Relaxed crystal structures

Mg3Mn2N4 (I4/mmm), relaxed in r2SCAN:
{"group": "I4/mmm", "cell": {"a": 3.042, "c": 20.514}, "sites": [["Mg", "2a", 0, 0, 0], ["Mg", "4e", 0, 0, 0.3962], ["Mn", "4e", 0, 0, 0.1979], ["N", "4e", 0, 0, 0.1003], ["N", "4e", 0, 0, 0.2947]]}

Mg3Mn2N4 (C2/c), relaxed in r2SCAN:
{"group": "C2/c", "cell": {"a": 9.756, "b": 7.674, "c": 5.207, "beta": 88}, "sites": [["Mg", "8f", 0.1079, 0.1308, 0.5572], ["Mg", "4e", 0, 0.4012, 0.25], ["Mn", "8f", 0.2943, 0.1229, 0.1143], ["N", "8f", 0.1128, 0.1552, 0.9816], ["N", "8f", 0.3523, 0.0921, 0.4615]]}

Mg3Mn2N4 (P2/m), relaxed in r2SCAN:
{"group": "P2/m", "cell": {"a": 5.88, "b": 3.409, "c": 10.116, "beta": 90.3}, "sites": [["Mg", "1a", 0, 0, 0], ["Mg", "1e", 0.5, 0.5, 0], ["Mg", "2m", 0.3239, 0, 0.8022], ["Mg", "2n", 0.1514, 0.5, 0.1921], ["Mn", "2m", 0.3357, 0, 0.3911], ["Mn", "2n", 0.1746, 0.5, 0.5811], ["N", "2m", 0.3296, 0, 0.5946], ["N", "2m", 0.3332, 0, 0.1578], ["N", "2n", 0.1505, 0.5, 0.3931], ["N", "2n", 0.1755, 0.5, 0.8853]]}

Mg3Mn2N4 (C2/m), relaxed in r2SCAN:
{"group": "C2/m", "cell": {"a": 10.076, "b": 2.958, "c": 7.42, "beta": 120.29}, "sites": [["Mg", "2c", 0, 0, 0.5], ["Mg", "4i", 0.3841, 0, 0.1165], ["Mn", "4i", 0.2023, 0, 0.3152], ["N", "4i", 0.7777, 0, 0.2025], ["N", "4i", 0.5998, 0, 0.3822]]}

Mg3Mn2N4 (Cm), relaxed in r2SCAN:
{"group": "Cm", "cell": {"a": 9.498, "b": 4.161, "c": 6.868, "beta": 136.08}, "sites": [["Mn", "2a", 0.5, 0, 0], ["Mn", "2a", 0.8915, 0, 0.5742], ["Mg", "2a", 0.3146, 0, 0.2056], ["Mg", "2a", 0.1123, 0, 0.4315], ["Mg", "2a", 0.6979, 0, 0.8092], ["N", "2a", 0.2108, 0, 0.8137], ["N", "2a", 0.4091, 0, 0.6279], ["N", "2a", 0.7894, 0, 0.2123], ["N", "2a", 0.6098, 0, 0.3771]]}

Mg3Mn2N4 (Cmcm), relaxed in r2SCAN:
{"group": "Cmcm", "cell": {"a": 2.896, "b": 9.899, "c": 13.182}, "sites": [["N", "4a", 0, 0, 0], ["N", "8f", 0, 0.2441, 0.1063], ["N", "4c", 0, 0.4877, 0.25], ["Mg", "4c", 0, 0.1371, 0.25], ["Mn", "8f", 0, 0.3643, 0.5439], ["Mg", "8f", 0, 0.1016, 0.6474]]}

Mg3Mn2N4 (C2/m), relaxed in r2SCAN:
{"group": "C2/m", "cell": {"a": 10.075, "b": 3.013, "c": 14.779, "beta": 121.93}, "sites": [["Mn", "4i", 0.0009, 0, 0.2493], ["Mn", "4i", 0.3857, 0, 0.0537], ["Mg", "4i", 0.6202, 0, 0.4409], ["Mg", "4i", 0.1914, 0, 0.1459], ["Mg", "4i", 0.794, 0, 0.3379], ["N", "4i", 0.7964, 0, 0.0962], ["N", "4i", 0.2063, 0, 0.3927], ["N", "4i", 0.5781, 0, 0.1912], ["N", "4i", 0.4109, 0, 0.2958]]}

Mg3Mn2N4 (C2/c), relaxed in r2SCAN:
{"group": "C2/c", "cell": {"a": 5.173, "b": 14.917, "c": 5.157, "beta": 106.72}, "sites": [["Mg", "8f", 0.278, 0.0562, 0.0136], ["Mg", "4c", 0.25, 0.25, 0], ["Mn", "8f", 0.2667, 0.844, 0.0189], ["N", "4e", 0, 0.2398, 0.25], ["N", "4e", 0, 0.4439, 0.25], ["N", "4e", 0, 0.6531, 0.25], ["N", "4e", 0, 0.8616, 0.25]]}

Mg3Ga2N4 (C2/m), relaxed in r2SCAN:
{"group": "C2/m", "cell": {"a": 10.212, "b": 3.045, "c": 7.7, "beta": 122.5}, "sites": [["Mg", "2c", 0, 0, 0.5], ["Mg", "4i", 0.3768, 0, 0.1293], ["Ga", "4i", 0.2085, 0, 0.3232], ["N", "4i", 0.765, 0, 0.1915], ["N", "4i", 0.5968, 0, 0.3846]]}

Mg3Ga2N4 (C2/c), relaxed in r2SCAN:
{"group": "C2/c", "cell": {"a": 5.33, "b": 15.083, "c": 5.281, "beta": 107.52}, "sites": [["Mg", "8f", 0.2922, 0.0582, 0.011], ["Mg", "4c", 0.25, 0.25, 0], ["Ga", "8f", 0.2715, 0.8422, 0.0303], ["N", "4e", 0, 0.241, 0.25], ["N", "4e", 0, 0.4465, 0.25], ["N", "4e", 0, 0.6546, 0.25], ["N", "4e", 0, 0.8679, 0.25]]}

Mg3Mn2N4 (R-3m), relaxed in r2SCAN:
{"group": "R-3m", "cell": {"a": 2.956, "c": 36.889}, "sites": [["Mg", "3a", 0, 0, 0], ["N", "6c", 0, 0, 0.7033], ["Mn", "6c", 0, 0, 0.399], ["N", "6c", 0, 0, 0.096], ["Mg", "6c", 0, 0, 0.797]]}

Mg3Mn2N4 (P42/n), relaxed in r2SCAN:
{"group": "P4_2/n", "origin": 2, "cell": {"a": 6.716, "c": 8.342}, "sites": [["Mg", "4e", 0.75, 0.25, 0.1248], ["Mg", "8g", 0.1404, 0.4323, 0.1251], ["Mn", "8g", 0.5667, 0.6418, 0.1252], ["N", "8g", 0.6427, 0.9382, 0.1337], ["N", "8g", 0.0432, 0.1327, 0.1151]]}

Mg3Mn2N4 (P1), relaxed in r2SCAN:
{"group": "P1", "cell": {"a": 5.15, "b": 6.002, "c": 6.669, "alpha": 103.55, "beta": 82.67, "gamma": 73.25}, "sites": [["Mg", "1a", 0.7, 0.35, 0.1], ["Mg", "1a", 0.1194, 0.0346, 0.3213], ["Mg", "1a", 0.9143, 0.452, 0.7252], ["Mg", "1a", 0.6912, 0.8369, 0.1127], ["Mg", "1a", 0.4883, 0.2359, 0.5073], ["Mg", "1a", 0.3277, 0.6261, 0.8984], ["Mn", "1a", 0.493, 0.7508, 0.5102], ["Mn", "1a", 0.3183, 0.1479, 0.9045], ["Mn", "1a", 0.1176, 0.5506, 0.3047], ["Mn", "1a", 0.8963, 0.9456, 0.6992], ["N", "1a", 0.4029, 0.6912, 0.2251], ["N", "1a", 0.1953, 0.0875, 0.6295], ["N", "1a", 0.6074, 0.8059, 0.799], ["N", "1a", 0.0281, 0.4818, 0.022], ["N", "1a", 0.3884, 0.2012, 0.2031], ["N", "1a", 0.8118, 0.8748, 0.4073], ["N", "1a", 0.2074, 0.6079, 0.6003], ["N", "1a", 0.6231, 0.27, 0.7943]]}

Mg3Mn2N4 (Pnma), relaxed in r2SCAN:
{"group": "Pnma", "cell": {"a": 12.967, "b": 2.89, "c": 10.021}, "sites": [["Mn", "4c", 0.0478, 0.25, 0.8825], ["Mn", "4c", 0.8452, 0.25, 0.3549], ["Mg", "4c", 0.9614, 0.25, 0.6132], ["Mg", "4c", 0.1415, 0.25, 0.1413], ["Mg", "4c", 0.2513, 0.25, 0.3956], ["N", "4c", 0.9973, 0.25, 0.2439], ["N", "4c", 0.8913, 0.25, 0.0046], ["N", "4c", 0.115, 0.25, 0.5152], ["N", "4c", 0.2448, 0.25, 0.7401]]}

Mg3Ga2N4 (P42/n), relaxed in r2SCAN:
{"group": "P4_2/n", "origin": 2, "cell": {"a": 7.997, "c": 6.988}, "sites": [["Mg", "4e", 0.75, 0.25, 0.1247], ["Mg", "8g", 0.0817, 0.3943, 0.122], ["Ga", "8g", 0.6003, 0.5745, 0.1283], ["N", "8g", 0.6666, 0.9918, 0.1362], ["N", "8g", 0.007, 0.154, 0.1148]]}

Mg3Mn2N4 (Pmmn), relaxed in r2SCAN:
{"group": "Pmmn", "origin": 2, "cell": {"a": 2.945, "b": 4.206, "c": 15.189}, "sites": [["Mg", "2a", 0.25, 0.25, 0.0394], ["Mg", "2a", 0.25, 0.25, 0.2637], ["Mg", "2a", 0.25, 0.25, 0.6481], ["Mn", "2a", 0.25, 0.25, 0.4512], ["Mn", "2a", 0.25, 0.25, 0.8481], ["N", "2b", 0.25, 0.75, 0.0613], ["N", "2b", 0.25, 0.75, 0.2388], ["N", "2b", 0.25, 0.75, 0.4587], ["N", "2b", 0.25, 0.75, 0.6392]]}

Mg3Mn2N4 (C2/m), relaxed in HSE06:
{"group": "C2/m", "cell": {"a": 10.146, "b": 2.96, "c": 7.52, "beta": 120.57}, "sites": [["Mg", "2c", 0, 0, 0.5], ["Mg", "4i", 0.3788, 0, 0.1225], ["Mn", "4i", 0.1975, 0, 0.3119], ["N", "4i", 0.7701, 0, 0.1978], ["N", "4i", 0.5949, 0, 0.3766]]}

Mg3Mn2N4 (Pmmn), relaxed in HSE06:
{"group": "Pmmn", "origin": 2, "cell": {"a": 2.94, "b": 4.199, "c": 15.218}, "sites": [["Mg", "2a", 0.25, 0.25, 0.0384], ["Mg", "2a", 0.25, 0.25, 0.2639], ["Mg", "2a", 0.25, 0.25, 0.6494], ["Mn", "2a", 0.25, 0.25, 0.4511], ["Mn", "2a", 0.25, 0.25, 0.8478], ["N", "2b", 0.25, 0.75, 0.0619], ["N", "2b", 0.25, 0.75, 0.2393], ["N", "2b", 0.25, 0.75, 0.4592], ["N", "2b", 0.25, 0.75, 0.6382]]}
